Relaxed structures: Pnma NiGe(011) on P63mc CdS(10-10)

3 cells of NiGe(011) on 4 of CdS(10-10), with [01-1] along [0001]; the film is strained by +4.1% and +0.7% in the plane and −2.5% along its normal. The learned potential PET-MAD placed the film on the substrate, for up to three pairs of terminations. DFT then relaxed up to 6 Å on each side of the interface, with the rest of the substrate held and the rest of the film rigid, and the same atoms of each slab alone.

The strained slab of Pnma NiGe(011) alone (48 Ge and 48 Ni atoms), relaxed in r2SCAN+rVV10:
96
Lattice="0 6.7608 0 -16.597 0 0 0 0 24" pbc="T T F"
Ge -13.36 1.339 6.862
Ge -7.827 1.339 6.862
Ge -2.295 1.339 6.862
Ge -14.068 4.72 6.862
Ge -8.535 4.72 6.862
Ge -3.003 4.72 6.862
Ni -12.396 3.355 7.753
Ni -6.864 3.355 7.753
Ni -1.331 3.355 7.753
Ni -15.031 6.736 7.753
Ni -9.499 6.736 7.753
Ni -3.967 6.736 7.753
Ni -15.007 2.669 7.979
Ni -9.474 2.669 7.979
Ni -3.942 2.669 7.979
Ni -12.421 6.05 7.979
Ni -6.889 6.05 7.979
Ni -1.356 6.049 7.979
Ge -11.274 1.297 8.503
Ge -5.742 1.297 8.503
Ge -0.21 1.297 8.503
Ge -16.153 4.677 8.503
Ge -10.62 4.677 8.503
Ge -5.088 4.677 8.503
Ge -13.416 2.781 9.729
Ge -7.883 2.781 9.729
Ge -2.351 2.781 9.729
Ge -14.011 6.161 9.729
Ge -8.479 6.161 9.729
Ge -2.947 6.161 9.729
Ni -15.149 1.387 10.399
Ni -9.617 1.387 10.399
Ni -4.084 1.387 10.399
Ni -12.279 4.768 10.4
Ni -6.746 4.768 10.4
Ni -1.214 4.768 10.4
Ni -12.324 0.814 10.696
Ni -6.791 0.814 10.696
Ni -1.259 0.814 10.696
Ni -15.104 4.194 10.695
Ni -9.571 4.194 10.695
Ni -4.039 4.194 10.695
Ge -11.256 2.789 11.502
Ge -5.723 2.789 11.502
Ge -0.191 2.789 11.502
Ge -16.172 6.169 11.503
Ge -10.639 6.169 11.503
Ge -5.107 6.169 11.503
Ge -14.032 1.038 12.486
Ge -8.5 1.038 12.486
Ge -2.968 1.038 12.486
Ge -13.396 4.42 12.487
Ge -7.863 4.42 12.487
Ge -2.331 4.42 12.487
Ni -15.085 3.02 13.282
Ni -9.552 3.02 13.282
Ni -4.02 3.02 13.282
Ni -12.341 6.401 13.285
Ni -6.809 6.401 13.285
Ni -1.277 6.401 13.285
Ni -12.389 2.436 13.593
Ni -6.856 2.436 13.593
Ni -1.324 2.436 13.593
Ni -15.04 5.817 13.595
Ni -9.508 5.817 13.595
Ni -3.975 5.817 13.595
Ge -16.174 1.044 14.263
Ge -10.642 1.044 14.263
Ge -5.11 1.044 14.263
Ge -11.254 4.422 14.263
Ge -5.722 4.422 14.263
Ge -0.19 4.422 14.263
Ge -14.029 2.529 15.456
Ge -8.496 2.529 15.456
Ge -2.964 2.529 15.456
Ge -13.397 5.908 15.454
Ge -7.864 5.908 15.454
Ge -2.332 5.908 15.454
Ni -12.24 1.145 16.015
Ni -6.707 1.145 16.015
Ni -1.175 1.145 16.015
Ni -15.187 4.524 16.016
Ni -9.655 4.524 16.016
Ni -4.123 4.524 16.016
Ni -15.152 0.478 16.262
Ni -9.62 0.478 16.262
Ni -4.088 0.478 16.262
Ni -12.275 3.858 16.264
Ni -6.742 3.858 16.264
Ni -1.21 3.858 16.264
Ge -16.108 2.496 17.07
Ge -10.576 2.496 17.07
Ge -5.044 2.496 17.07
Ge -11.318 5.876 17.068
Ge -5.786 5.876 17.068
Ge -0.254 5.876 17.068
